Relaxed point defects in Ga7Te10 (R32)

Each is one defect in a periodic cell, named by the atoms that it adds and removes. Nearby atoms may have rearranged, and its site needn't be the most stable one. Unless it was free, the lattice is the bulk crystal's, which may come from another functional.

One interstitial Zn atom (Ga28Te40Zn, charge +2), relaxed in r2SCAN+rVV10:
69
Lattice="-7.1944 -12.461 0 -14.3887 0 0 0 -8.3073 -11.9242" pbc="T T T"
Te -14.487 -16.629 -11.895
Te -5.902 -8.328 -11.889
Te -4.499 -15.543 -11.364
Te -10.856 -17.885 -10.899
Ga -12.234 -15.615 -10.852
Te -17.283 -19.134 -10.781
Ga -14.637 -19.049 -10.755
Te -15.128 -12.893 -10.771
Ga -14.403 -8.465 -10.787
Ga -8.501 -16.725 -10.628
Ga -16.338 -15.25 -10.588
Ga -10.204 -9.322 -10.463
Ga -2.947 -11.463 -10.44
Te -21.047 -18.456 -9.816
Te -12.608 -10.1 -9.675
Te -2.381 -9.007 -9.639
Te -8.496 -14.522 -9.217
Zn -5.793 -14.853 -8.974
Te -8.406 -10.354 -8.949
Te -4.706 -12.355 -8.685
Te -12.529 -14.861 -8.297
Te -6.509 -6.565 -8.255
Te -16.598 -15.937 -8.043
Ga -10.136 -15.626 -7.465
Ga -8.371 -8.275 -7.45
Ga -17.191 -13.472 -7.276
Ga -14.589 -5.92 -7.278
Ga -12.132 -9.32 -7.164
Ga -14.148 -16.647 -7.121
Ga -16.294 -9.674 -7.08
Te -10.736 -7.071 -7.149
Te -2.842 -5.793 -7.111
Te -15.015 -12.003 -7.022
Te -20.27 -16.323 -6.519
Te -11.425 -11.503 -5.968
Te -14.302 -8.23 -6.021
Te -7.14 -12.373 -5.922
Te -4.182 -9.223 -5.942
Te -10.014 -14.942 -4.907
Ga -7.37 -14.793 -4.904
Te -7.907 -8.698 -4.855
Te -17.923 -13.657 -4.751
Ga -4.927 -11.394 -4.753
Ga -9.171 -11.027 -4.805
Ga -7.05 -4.2 -4.652
Ga -10.139 -7.269 -4.554
Ga -2.941 -5.136 -4.511
Ga -15.524 -12.483 -4.433
Te -9.52 -4.801 -3.791
Te -13.688 -14.233 -3.65
Te -5.303 -5.966 -3.594
Te -11.937 -8.322 -3.048
Te -15.513 -6.173 -3.028
Te -15.554 -10.408 -2.942
Te -13.739 -2.47 -2.369
Te -9.561 -11.866 -2.301
Te -5.401 -10.708 -2.231
Ga -10.166 -9.4 -1.552
Ga -15.607 -4.149 -1.46
Ga -17.366 -11.456 -1.449
Ga -7.153 -12.524 -1.328
Ga -9.215 -5.575 -1.263
Te -7.95 -7.917 -1.238
Ga -7.422 -1.723 -1.159
Ga -5.066 -5.171 -1.058
Te -3.606 -2.968 -1.08
Te -10.067 -1.645 -1.119
Te -11.49 -5.133 -0.111
Te -7.277 -4.156 -0.052

One interstitial Zn atom (Ga28Te40Zn), relaxed in r2SCAN+rVV10:
69
Lattice="-7.1944 -12.461 0 -14.3887 0 0 0 -8.3073 -11.9242" pbc="T T T"
Te -13.121 -20.736 -11.908
Te -11.514 -13.387 -11.92
Te -14.457 -16.596 -11.846
Te -4.454 -15.564 -11.68
Te -17.299 -19.093 -10.782
Te -10.835 -17.807 -10.784
Ga -14.639 -19.005 -10.724
Ga -12.251 -15.565 -10.741
Ga -16.453 -15.169 -10.734
Te -15.151 -12.886 -10.724
Ga -14.324 -8.134 -10.687
Ga -2.936 -11.427 -10.554
Ga -8.475 -16.59 -10.402
Ga -10.238 -9.281 -10.425
Te -12.667 -9.996 -9.678
Te -2.337 -8.938 -9.748
Te -20.994 -18.252 -9.508
Te -8.456 -14.53 -8.869
Te -4.743 -12.285 -8.916
Te -8.452 -10.309 -8.899
Te -16.871 -15.953 -8.196
Te -12.662 -14.869 -8.199
Te -6.635 -6.506 -8.183
Ga -17.371 -13.461 -7.47
Ga -10.245 -15.602 -7.373
Ga -8.472 -8.236 -7.392
Ga -16.259 -9.73 -7.268
Ga -14.476 -16.561 -7.179
Te -15.088 -12.097 -7.115
Ga -12.217 -9.326 -7.128
Te -10.843 -7.057 -7.064
Te -2.957 -5.801 -7.087
Ga -14.706 -5.86 -7.004
Te -4.194 -9.333 -6.082
Te -14.418 -8.328 -5.989
Te -7.249 -12.43 -5.896
Te -11.5 -11.501 -5.904
Te -13.258 -4.282 -5.565
Te -18.005 -13.703 -4.875
Te -10.133 -15.002 -4.767
Ga -5.038 -11.486 -4.783
Ga -9.232 -11.021 -4.756
Te -7.99 -8.685 -4.8
Ga -7.317 -4.126 -4.718
Ga -7.479 -14.786 -4.629
Ga -15.623 -12.571 -4.559
Ga -10.222 -7.245 -4.464
Ga -3.191 -5.191 -4.504
Zn -17.464 -8.822 -3.688
Te -5.609 -5.892 -3.713
Te -9.677 -4.784 -3.659
Te -13.803 -14.246 -3.649
Te -12.019 -8.261 -2.952
Te -15.469 -10.546 -2.95
Te -16.229 -6.652 -2.903
Te -5.216 -10.382 -2.351
Te -9.548 -11.728 -2.2
Te -13.714 -2.065 -2.183
Ga -15.37 -4.261 -1.625
Ga -17.372 -11.472 -1.419
Ga -10.213 -9.287 -1.444
Ga -7.086 -12.167 -1.24
Ga -5.011 -5.151 -1.184
Te -3.567 -2.956 -1.177
Te -7.981 -7.865 -1.074
Ga -9.22 -5.511 -1.117
Ga -7.437 -1.745 -1.105
Te -10.093 -1.633 -1.087
Te -7.227 -4.146 -0.01

One interstitial Zn atom (Ga28Te40Zn, charge +1, atomic moments summing to 0.6 μB), relaxed in r2SCAN+rVV10:
69
Lattice="-7.1944 -12.461 0 -14.3887 0 0 0 -8.3073 -11.9242" pbc="T T T"
Te -14.484 -16.621 -11.881
Te -5.906 -8.326 -11.887
Te -4.488 -15.507 -11.358
Te -10.843 -17.882 -10.885
Te -17.291 -19.134 -10.782
Ga -14.644 -19.045 -10.754
Ga -12.233 -15.618 -10.818
Te -15.114 -12.889 -10.757
Ga -14.415 -8.472 -10.787
Ga -8.476 -16.735 -10.636
Ga -16.33 -15.23 -10.577
Ga -2.991 -11.499 -10.496
Ga -10.204 -9.324 -10.466
Te -21.02 -18.474 -9.84
Te -12.612 -10.109 -9.683
Te -2.395 -9.028 -9.66
Te -8.482 -14.536 -9.243
Zn -5.792 -14.84 -8.951
Te -8.413 -10.357 -8.946
Te -4.701 -12.363 -8.644
Te -12.537 -14.857 -8.274
Te -6.515 -6.566 -8.251
Te -16.61 -15.96 -8.043
Ga -10.111 -15.596 -7.42
Ga -8.372 -8.282 -7.438
Ga -17.188 -13.492 -7.26
Ga -14.601 -5.916 -7.31
Ga -12.143 -9.318 -7.172
Te -10.738 -7.075 -7.152
Ga -14.158 -16.645 -7.121
Ga -16.295 -9.69 -7.114
Te -2.842 -5.792 -7.141
Te -15.01 -12.018 -7.045
Te -20.29 -16.32 -6.517
Te -11.422 -11.498 -5.972
Te -14.318 -8.231 -6.043
Te -7.147 -12.374 -5.935
Te -4.16 -9.228 -5.925
Ga -7.389 -14.79 -4.894
Te -10.035 -14.949 -4.819
Ga -4.927 -11.411 -4.759
Ga -9.166 -11.026 -4.8
Te -7.906 -8.691 -4.839
Te -17.918 -13.67 -4.724
Ga -7.052 -4.203 -4.657
Ga -10.135 -7.261 -4.549
Ga -2.957 -5.143 -4.524
Ga -15.517 -12.481 -4.448
Te -9.514 -4.797 -3.77
Te -13.682 -14.237 -3.651
Te -5.316 -5.97 -3.602
Te -11.935 -8.319 -3.05
Te -15.516 -6.159 -3.038
Te -15.552 -10.412 -2.938
Te -13.724 -2.462 -2.373
Te -9.562 -11.859 -2.295
Te -5.409 -10.707 -2.236
Ga -17.371 -11.454 -1.454
Ga -10.165 -9.39 -1.545
Ga -15.599 -4.135 -1.457
Ga -7.152 -12.527 -1.325
Te -7.939 -7.925 -1.258
Ga -9.199 -5.576 -1.237
Te -3.589 -2.937 -1.175
Ga -7.425 -1.723 -1.163
Ga -5.056 -5.141 -1.072
Te -10.073 -1.643 -1.125
Te -11.496 -5.146 -0.107
Te -7.268 -4.137 -0.034

One interstitial Co atom (CoGa28Te40, charge +3, atomic moments summing to 3.3 μB), relaxed in r2SCAN+rVV10:
69
Lattice="-7.1944 -12.461 0 -14.3887 0 0 0 -8.3073 -11.9242" pbc="T T T"
Te -14.507 -16.642 -11.914
Te -6.095 -8.562 -11.505
Te -4.516 -15.525 -11.312
Te -10.887 -17.932 -10.909
Te -17.361 -19.114 -10.767
Ga -12.254 -15.66 -10.837
Te -15.126 -12.902 -10.778
Ga -14.5 -8.429 -10.812
Ga -14.722 -19.005 -10.721
Ga -8.53 -16.772 -10.62
Ga -16.341 -15.249 -10.589
Ga -10.312 -9.295 -10.49
Ga -2.961 -11.502 -10.436
Te -21.06 -18.469 -9.808
Te -12.698 -10.063 -9.695
Te -2.43 -9.05 -9.619
Te -8.461 -14.591 -9.176
Co -5.802 -14.875 -8.934
Te -8.513 -10.326 -8.901
Te -4.716 -12.434 -8.688
Te -12.528 -14.891 -8.287
Te -6.524 -6.535 -8.244
Te -16.608 -15.948 -8.043
Ga -10.147 -15.662 -7.446
Ga -8.388 -8.192 -7.407
Ga -17.179 -13.493 -7.26
Ga -14.621 -5.946 -7.269
Ga -12.173 -9.213 -7.22
Ga -14.172 -16.625 -7.08
Ga -16.287 -9.708 -7.075
Te -10.749 -6.995 -7.143
Te -2.869 -5.825 -7.079
Te -14.997 -12.021 -6.998
Te -20.317 -16.327 -6.544
Te -11.045 -11.452 -6.464
Te -4.192 -9.27 -5.972
Te -14.313 -8.254 -5.982
Te -7.12 -12.391 -5.913
Te -10.039 -14.949 -4.897
Ga -7.396 -14.811 -4.898
Ga -9.091 -10.991 -4.81
Te -7.878 -8.65 -4.84
Te -17.924 -13.695 -4.738
Ga -4.907 -11.428 -4.746
Ga -7.053 -4.206 -4.607
Ga -10.142 -7.253 -4.546
Ga -2.964 -5.144 -4.485
Ga -15.545 -12.51 -4.416
Te -9.53 -4.798 -3.744
Te -13.702 -14.227 -3.589
Te -5.319 -5.978 -3.559
Te -11.95 -8.393 -3.119
Te -15.527 -6.185 -3.022
Te -15.55 -10.46 -2.886
Te -9.636 -11.852 -2.368
Te -13.77 -2.472 -2.369
Te -5.44 -10.725 -2.245
Ga -10.191 -9.395 -1.556
Ga -15.629 -4.156 -1.462
Ga -7.228 -12.531 -1.357
Ga -17.414 -11.473 -1.435
Te -7.965 -7.954 -1.226
Ga -9.234 -5.62 -1.233
Te -3.62 -2.966 -1.071
Ga -7.503 -1.767 -1.141
Te -10.144 -1.669 -1.119
Ga -5.065 -5.176 -1.033
Te -11.501 -5.173 -0.072
Te -7.303 -4.188 -0.047

One interstitial Co atom (CoGa28Te40, charge +1, atomic moments summing to 1.9 μB), relaxed in r2SCAN+rVV10:
69
Lattice="-7.1944 -12.461 0 -14.3887 0 0 0 -8.3073 -11.9242" pbc="T T T"
Te -14.486 -16.627 -11.895
Te -5.932 -8.314 -11.917
Te -4.531 -15.566 -11.368
Te -10.854 -17.877 -10.871
Te -17.307 -19.129 -10.781
Ga -14.659 -19.042 -10.763
Ga -12.241 -15.618 -10.824
Te -15.166 -12.899 -10.769
Ga -14.431 -8.449 -10.753
Ga -8.488 -16.709 -10.579
Ga -16.384 -15.26 -10.63
Ga -10.229 -9.321 -10.466
Ga -3.04 -11.526 -10.416
Te -21.047 -18.462 -9.775
Te -12.631 -10.101 -9.667
Te -2.419 -9.053 -9.661
Te -8.352 -14.559 -9.155
Co -5.712 -15.074 -8.918
Te -8.436 -10.337 -8.939
Te -4.782 -12.55 -8.737
Te -12.513 -14.877 -8.273
Te -6.527 -6.572 -8.261
Te -16.625 -15.968 -8.074
Ga -10.082 -15.597 -7.474
Ga -8.398 -8.265 -7.434
Ga -17.242 -13.506 -7.308
Ga -12.165 -9.32 -7.152
Ga -14.603 -5.92 -7.226
Ga -14.18 -16.645 -7.141
Ga -16.324 -9.694 -7.111
Te -10.768 -7.069 -7.127
Te -2.86 -5.783 -7.094
Te -15.055 -12.026 -7.035
Te -20.284 -16.345 -6.467
Te -4.232 -9.269 -5.999
Te -14.346 -8.263 -6.007
Te -7.187 -12.401 -5.918
Te -11.452 -11.495 -5.946
Te -10.043 -14.942 -4.886
Ga -7.394 -14.826 -4.879
Te -17.947 -13.692 -4.762
Ga -4.958 -11.433 -4.782
Ga -9.185 -11.038 -4.791
Te -7.929 -8.702 -4.84
Ga -7.072 -4.207 -4.671
Ga -15.565 -12.502 -4.452
Ga -10.154 -7.27 -4.532
Ga -2.982 -5.127 -4.504
Te -9.523 -4.81 -3.754
Te -13.726 -14.24 -3.651
Te -5.336 -5.964 -3.595
Te -15.607 -10.416 -2.97
Te -11.95 -8.314 -3.023
Te -15.546 -6.155 -3.02
Te -9.572 -11.842 -2.277
Te -5.425 -10.715 -2.259
Te -13.773 -2.454 -2.338
Ga -17.399 -11.455 -1.451
Ga -10.175 -9.38 -1.519
Ga -15.641 -4.132 -1.443
Ga -7.169 -12.506 -1.294
Te -7.948 -7.924 -1.207
Ga -9.209 -5.582 -1.217
Ga -7.453 -1.732 -1.158
Te -3.634 -2.965 -1.086
Te -10.099 -1.644 -1.126
Ga -5.05 -5.203 -1.048
Te -11.478 -5.127 -0.055
Te -7.267 -4.152 -0.053

One interstitial Co atom (CoGa28Te40, charge -1), loosely relaxed in r2SCAN+rVV10:
69
Lattice="-7.1944 -12.461 0 -14.3887 0 0 0 -8.3073 -11.9242" pbc="T T T"
Te -14.298 -16.606 -11.865
Te -18.603 -15.638 -11.876
Te -7.148 -12.425 -11.918
Co -9.922 -15.661 -11.529
Te -17.256 -19.096 -10.826
Ga -14.601 -18.996 -10.769
Ga -16.295 -15.212 -10.769
Te -15.11 -12.833 -10.774
Ga -14.37 -8.275 -10.686
Te -10.751 -18.07 -10.648
Ga -12.118 -15.656 -10.633
Ga -10.212 -9.278 -10.464
Ga -8.271 -16.855 -10.431
Ga -2.96 -11.428 -10.449
Te -12.621 -10.042 -9.678
Te -2.359 -8.97 -9.643
Te -20.855 -18.415 -9.51
Te -8.746 -14.549 -9.264
Te -8.399 -10.309 -8.978
Te -4.752 -12.458 -8.926
Te -16.775 -15.962 -8.227
Te -12.688 -14.891 -8.156
Te -6.578 -6.542 -8.227
Ga -10.242 -15.602 -7.43
Ga -17.335 -13.499 -7.43
Ga -8.412 -8.272 -7.422
Ga -14.426 -16.648 -7.146
Te -15.105 -12.067 -7.077
Ga -16.361 -9.73 -7.117
Ga -12.173 -9.319 -7.126
Te -10.774 -7.059 -7.097
Ga -14.643 -5.898 -7.012
Te -2.893 -5.784 -7.035
Te -11.364 -11.54 -6.067
Te -20.339 -16.493 -6.042
Te -4.258 -9.276 -5.995
Te -14.392 -8.334 -5.97
Te -7.228 -12.42 -5.9
Te -10.085 -14.919 -4.848
Ga -7.444 -14.809 -4.765
Te -17.979 -13.703 -4.85
Ga -5.004 -11.452 -4.81
Te -7.929 -8.69 -4.843
Ga -9.205 -11.02 -4.707
Ga -7.236 -4.198 -4.68
Ga -15.61 -12.5 -4.492
Ga -10.164 -7.273 -4.485
Ga -3.005 -5.117 -4.456
Te -13.794 -14.247 -3.683
Te -5.412 -5.89 -3.664
Te -9.569 -4.867 -3.563
Te -12.008 -8.468 -3.194
Te -15.623 -10.415 -3
Te -15.55 -6.111 -2.964
Te -5.388 -10.699 -2.282
Te -9.636 -11.558 -2.151
Te -13.811 -2.273 -2.227
Ga -17.38 -11.49 -1.472
Ga -15.597 -4.061 -1.435
Ga -10.279 -8.944 -1.33
Ga -7.26 -12.311 -1.227
Te -7.701 -7.971 -1.137
Ga -4.978 -5.155 -1.136
Te -3.58 -2.885 -1.115
Te -10.087 -1.668 -1.112
Ga -7.438 -1.737 -1.142
Ga -9.074 -5.616 -1.015
Te -11.592 -5.261 -0.255
Te -13.117 -12.41 -0.073

One interstitial Co atom (CoGa28Te40, atomic moments summing to 1.1 μB), loosely relaxed in r2SCAN+rVV10:
69
Lattice="-7.1944 -12.461 0 -14.3887 0 0 0 -8.3073 -11.9242" pbc="T T T"
Te -14.348 -16.585 -11.865
Te -18.61 -15.645 -11.915
Co -10.028 -15.492 -11.544
Te -17.272 -19.088 -10.808
Ga -14.623 -18.995 -10.764
Te -10.77 -17.988 -10.78
Ga -16.341 -15.193 -10.753
Te -15.125 -12.835 -10.783
Ga -14.356 -8.322 -10.688
Ga -12.223 -15.565 -10.648
Ga -2.965 -11.417 -10.453
Ga -10.208 -9.277 -10.456
Ga -8.312 -16.865 -10.439
Te -12.605 -10.058 -9.65
Te -2.35 -8.964 -9.645
Te -20.874 -18.444 -9.543
Te -8.676 -14.604 -9.235
Te -8.418 -10.326 -8.95
Te -4.754 -12.452 -8.935
Te -16.799 -15.948 -8.224
Te -6.595 -6.527 -8.22
Te -12.692 -14.886 -8.137
Ga -10.249 -15.635 -7.448
Ga -17.338 -13.479 -7.427
Ga -8.413 -8.275 -7.415
Ga -14.45 -16.631 -7.143
Te -15.105 -12.051 -7.077
Ga -16.348 -9.712 -7.107
Ga -12.176 -9.321 -7.11
Te -2.892 -5.81 -7.061
Te -10.774 -7.07 -7.05
Ga -14.639 -5.916 -7.034
Te -20.341 -16.494 -6.096
Te -11.433 -11.51 -5.951
Te -4.252 -9.273 -5.993
Te -7.201 -12.448 -5.944
Te -14.374 -8.327 -5.946
Te -10.083 -14.932 -4.874
Ga -7.441 -14.833 -4.794
Te -17.972 -13.693 -4.846
Ga -4.998 -11.451 -4.814
Ga -9.165 -11.056 -4.778
Te -7.914 -8.714 -4.83
Ga -7.234 -4.158 -4.68
Ga -15.607 -12.483 -4.489
Ga -10.133 -7.288 -4.453
Ga -3.029 -5.118 -4.485
Te -13.777 -14.218 -3.678
Te -5.431 -5.877 -3.682
Te -9.585 -4.841 -3.599
Te -15.61 -10.397 -2.994
Te -11.918 -8.345 -2.951
Te -15.595 -6.13 -2.988
Te -5.399 -10.714 -2.282
Te -13.761 -2.359 -2.27
Te -9.563 -11.78 -2.246
Ga -17.375 -11.454 -1.467
Ga -15.601 -4.077 -1.451
Ga -10.11 -9.294 -1.394
Ga -7.175 -12.419 -1.232
Ga -4.962 -5.146 -1.155
Te -7.816 -7.977 -1.11
Ga -9.12 -5.51 -1.062
Te -3.577 -2.883 -1.127
Ga -7.425 -1.726 -1.146
Te -10.073 -1.634 -1.109
Te -13.112 -12.424 -0.018
Te -11.54 -5.045 -0.047
Te -7.139 -4.118 -0.01

One interstitial Co atom (CoGa28Te40, charge +2, atomic moments summing to 1.2 μB), loosely relaxed in r2SCAN+rVV10:
69
Lattice="-7.1944 -12.461 0 -14.3887 0 0 0 -8.3073 -11.9242" pbc="T T T"
Te -14.501 -16.611 -11.91
Te -4.54 -15.408 -11.239
Te -10.861 -17.873 -10.871
Te -17.314 -19.1 -10.793
Ga -14.665 -19.026 -10.766
Ga -12.25 -15.616 -10.823
Te -15.131 -12.863 -10.756
Ga -14.388 -8.427 -10.78
Ga -8.497 -16.718 -10.583
Ga -16.323 -15.227 -10.586
Ga -10.229 -9.298 -10.463
Ga -3.003 -11.506 -10.439
Te -21.04 -18.445 -9.768
Te -12.625 -10.084 -9.664
Te -2.385 -9.048 -9.682
Te -8.366 -14.584 -9.121
Co -5.71 -15.048 -8.875
Te -8.443 -10.33 -8.938
Te -4.754 -12.607 -8.718
Te -12.526 -14.886 -8.267
Te -6.528 -6.589 -8.266
Te -16.589 -15.999 -8.058
Ga -10.11 -15.626 -7.466
Ga -8.416 -8.26 -7.431
Ga -17.181 -13.555 -7.266
Ga -16.253 -9.731 -7.154
Ga -14.624 -5.925 -7.23
Ga -14.145 -16.678 -7.116
Ga -12.167 -9.313 -7.144
Te -10.782 -7.061 -7.117
Te -2.877 -5.808 -7.075
Te -15.012 -12.074 -7.043
Te -20.309 -16.345 -6.444
Te -4.346 -9.549 -6.375
Te -14.361 -8.266 -5.994
Te -7.211 -12.422 -5.929
Te -11.459 -11.485 -5.937
Te -10.058 -14.951 -4.886
Ga -7.416 -14.82 -4.86
Te -17.938 -13.737 -4.75
Ga -4.979 -11.506 -4.78
Ga -9.194 -11.035 -4.788
Te -7.933 -8.705 -4.843
Ga -7.066 -4.222 -4.646
Ga -10.153 -7.263 -4.525
Ga -2.975 -5.127 -4.488
Ga -15.56 -12.508 -4.45
Te -9.523 -4.806 -3.746
Te -13.724 -14.243 -3.635
Te -5.318 -5.989 -3.565
Te -15.659 -10.385 -3.023
Te -11.952 -8.295 -3.014
Te -15.536 -6.152 -3.005
Te -9.575 -11.838 -2.276
Te -5.414 -10.684 -2.302
Te -13.768 -2.442 -2.335
Ga -17.402 -11.443 -1.457
Ga -10.18 -9.375 -1.519
Ga -15.631 -4.124 -1.439
Ga -7.161 -12.48 -1.32
Te -7.951 -7.914 -1.198
Ga -9.219 -5.577 -1.214
Ga -5.078 -5.125 -1.057
Te -3.619 -2.928 -1.09
Ga -7.465 -1.717 -1.15
Te -10.108 -1.627 -1.121
Te -13.138 -12.439 -0.014
Te -11.475 -5.118 -0.033
Te -7.284 -4.13 -0.034

One interstitial Co atom (CoGa28Te40, charge +4, atomic moments summing to 1.1 μB), loosely relaxed in r2SCAN+rVV10:
69
Lattice="-7.1944 -12.461 0 -14.3887 0 0 0 -8.3073 -11.9242" pbc="T T T"
Te -7.399 -12.47 -11.919
Te -17.389 -19.088 -10.853
Ga -12.27 -15.813 -10.88
Te -4.467 -14.871 -10.876
Ga -14.75 -19.061 -10.827
Te -10.789 -17.988 -10.848
Te -14.977 -12.798 -10.811
Ga -14.18 -8.284 -10.684
Ga -16.218 -15.132 -10.572
Ga -8.492 -16.639 -10.479
Ga -2.74 -11.292 -10.514
Ga -10.207 -9.259 -10.408
Te -2.211 -8.889 -9.69
Te -20.981 -18.304 -9.634
Te -12.552 -10.056 -9.472
Te -8.503 -14.535 -9.032
Te -4.538 -12.463 -8.909
Te -8.492 -10.349 -8.841
Te -12.571 -14.86 -8.422
Te -6.554 -6.586 -8.362
Te -16.586 -16.052 -8.1
Ga -10.233 -15.645 -7.486
Ga -8.417 -8.221 -7.428
Ga -17.097 -13.624 -7.329
Ga -14.126 -16.685 -7.186
Ga -16.184 -9.82 -7.221
Ga -14.776 -5.828 -7.148
Te -14.923 -12.142 -7.04
Ga -12.27 -9.094 -7.018
Te -10.746 -6.958 -7.017
Te -3.035 -5.823 -7.045
Te -4.409 -10.002 -6.865
Te -20.439 -16.591 -5.964
Te -7.361 -12.48 -5.982
Te -14.538 -8.208 -5.943
Te -11.66 -10.731 -5.029
Te -10.251 -14.893 -4.915
Te -18.003 -13.795 -4.867
Ga -5.082 -11.62 -4.889
Te -7.588 -8.654 -4.911
Ga -7.603 -14.876 -4.823
Ga -7.048 -4.313 -4.693
Ga -9.024 -10.9 -4.635
Ga -15.615 -12.595 -4.476
Ga -10.019 -7.119 -4.492
Ga -3.071 -5.062 -4.488
Te -9.664 -4.55 -3.888
Te -13.782 -14.332 -3.633
Co -7.924 -6.43 -3.573
Te -5.305 -6.121 -3.36
Te -15.648 -10.473 -3.051
Te -11.828 -8.344 -2.973
Te -15.797 -6.194 -2.88
Te -5.343 -10.711 -2.424
Te -13.791 -2.416 -2.352
Te -9.433 -11.91 -2.207
Ga -17.399 -11.533 -1.496
Ga -9.015 -5.645 -1.468
Ga -15.659 -4.077 -1.459
Ga -9.983 -9.497 -1.421
Ga -6.991 -12.479 -1.237
Te -7.787 -8.027 -1.221
Ga -7.549 -1.76 -1.154
Te -3.612 -2.795 -1.076
Te -11.627 -5.897 -0.962
Ga -5.064 -4.976 -0.981
Te -10.193 -1.702 -1.047
Te -14.563 -8.339 -0.041
Te -6.004 -0.022 -0.029

One interstitial P atom (Ga28PTe40, charge -3), loosely relaxed in r2SCAN+rVV10:
69
Lattice="-7.1944 -12.461 0 -14.3887 0 0 0 -8.3073 -11.9242" pbc="T T T"
Te -14.422 -16.689 -11.918
Te -5.93 -8.313 -11.91
Te -17.318 -19.206 -10.792
Ga -14.669 -19.001 -10.819
Te -10.778 -17.688 -10.791
Ga -16.373 -15.342 -10.848
Te -15.168 -12.958 -10.791
Ga -14.349 -8.477 -10.698
Ga -8.232 -16.927 -10.625
Ga -2.977 -11.506 -10.457
Ga -10.212 -9.38 -10.472
Ga -11.497 -15.082 -10.419
P -9.621 -13.698 -10.101
Te -12.598 -10.227 -9.673
Te -2.371 -9.006 -9.681
Te -20.869 -18.603 -9.637
Te -7.641 -14.889 -9.216
Te -4.756 -12.398 -8.873
Te -8.416 -10.347 -8.927
Te -16.963 -16.018 -8.302
Te -6.629 -6.545 -8.26
Te -12.823 -14.865 -8.145
Ga -17.373 -13.56 -7.441
Ga -8.416 -8.274 -7.431
Ga -14.541 -16.625 -7.288
Ga -10.031 -15.075 -7.316
Te -15.16 -12.077 -7.115
Ga -16.399 -9.731 -7.145
Ga -12.198 -9.39 -7.138
Te -10.805 -7.123 -7.092
Ga -14.705 -5.909 -7.148
Te -2.892 -5.649 -7.129
Te -11.424 -11.589 -5.988
Te -14.411 -8.345 -6.038
Te -7.248 -12.522 -5.925
Te -4.238 -9.255 -5.918
Te -13.181 -4.195 -5.92
Te -18.009 -13.75 -4.846
Ga -5.023 -11.49 -4.843
Ga -9.191 -11.073 -4.769
Te -7.931 -8.739 -4.846
Ga -7.339 -4.201 -4.819
Ga -7.547 -14.917 -4.744
Ga -3.017 -5.07 -4.566
Ga -15.671 -12.493 -4.529
Ga -10.154 -7.258 -4.475
Te -10.142 -14.92 -4.422
Te -13.844 -14.252 -3.789
Te -5.437 -5.85 -3.812
Te -9.572 -4.874 -3.599
Te -11.959 -8.525 -3.148
Te -15.616 -10.463 -2.966
Te -15.662 -6.164 -3.007
Te -5.416 -10.772 -2.279
Te -13.731 -2.409 -2.269
Te -9.557 -11.754 -2.203
Ga -17.394 -11.533 -1.455
Ga -10.187 -9.259 -1.45
Ga -15.611 -4.119 -1.454
Ga -4.962 -5.148 -1.287
Ga -7.172 -12.501 -1.235
Te -7.974 -7.842 -1.222
Ga -7.379 -1.744 -1.235
Te -3.559 -2.893 -1.091
Te -10.043 -1.722 -1.127
Te -11.98 -5.387 -0.658
Ga -9.336 -5.558 -0.528
Te -4.282 -7.343 -0.107
Te -7.061 -4.088 -0.129

One interstitial P atom (Ga28PTe40, charge -1), loosely relaxed in r2SCAN+rVV10:
69
Lattice="-7.1944 -12.461 0 -14.3887 0 0 0 -8.3073 -11.9242" pbc="T T T"
Te -4.299 -15.584 -11.891
Te -4.965 -8.771 -11.058
Ga -14.826 -19.034 -10.998
Te -17.499 -19.058 -10.873
Te -10.818 -17.877 -10.802
Ga -12.2 -15.612 -10.82
Ga -16.384 -15.181 -10.769
Te -15.091 -12.881 -10.809
Ga -14.347 -8.261 -10.707
Ga -10.305 -9.246 -10.504
Ga -8.493 -16.612 -10.447
Ga -2.899 -11.399 -10.445
Te -12.664 -10.036 -9.65
Te -21.019 -18.33 -9.617
Te -2.204 -9.009 -9.501
Te -8.422 -10.247 -9.083
Te -8.448 -14.543 -8.932
Te -4.705 -12.419 -8.937
Te -6.639 -6.552 -8.455
Te -12.633 -14.883 -8.284
Te -16.779 -15.967 -8.237
Ga -8.445 -8.226 -7.506
Ga -10.236 -15.623 -7.438
Ga -17.342 -13.515 -7.427
Ga -14.373 -16.657 -7.283
Ga -12.206 -9.306 -7.121
Te -10.813 -7.049 -7.104
Ga -14.693 -5.933 -7.096
Te -2.954 -5.818 -7.069
Te -15.084 -12.134 -7.023
Ga -16.299 -9.796 -6.986
Te -7.252 -12.464 -5.98
Te -11.409 -11.511 -6.035
Te -4.271 -9.304 -6.022
Te -13.18 -4.161 -5.967
Te -14.365 -8.315 -5.913
Te -18.038 -13.734 -4.857
Ga -5.047 -11.48 -4.857
Te -7.929 -8.688 -4.916
Te -10.146 -14.973 -4.848
Ga -7.498 -14.857 -4.828
Ga -9.185 -11.035 -4.791
Ga -7.167 -4.177 -4.791
Ga -15.655 -12.57 -4.464
Ga -10.156 -7.263 -4.512
Ga -3.04 -5.167 -4.485
Te -13.804 -14.266 -3.661
Te -5.444 -5.89 -3.657
Te -9.545 -4.816 -3.717
Te -15.838 -10.421 -3.058
Te -11.935 -8.346 -3.011
Te -15.625 -6.244 -3.017
Te -5.581 -10.732 -2.35
Te -9.662 -11.795 -2.268
Te -13.824 -2.402 -2.312
Ga -17.593 -11.487 -1.507
Ga -10.145 -9.322 -1.45
Ga -15.635 -4.183 -1.489
Ga -7.274 -12.488 -1.254
Te -7.922 -7.871 -1.103
Ga -9.125 -5.496 -1.143
Ga -4.995 -5.067 -1.141
Te -3.516 -2.868 -1.107
Te -10.282 -1.673 -1.139
Ga -7.606 -1.608 -1.142
P -13.79 -12.01 -0.752
Te -11.462 -5.124 -0.088
Te -14.441 -8.243 -0.022
Te -7.199 -4.015 -0.008
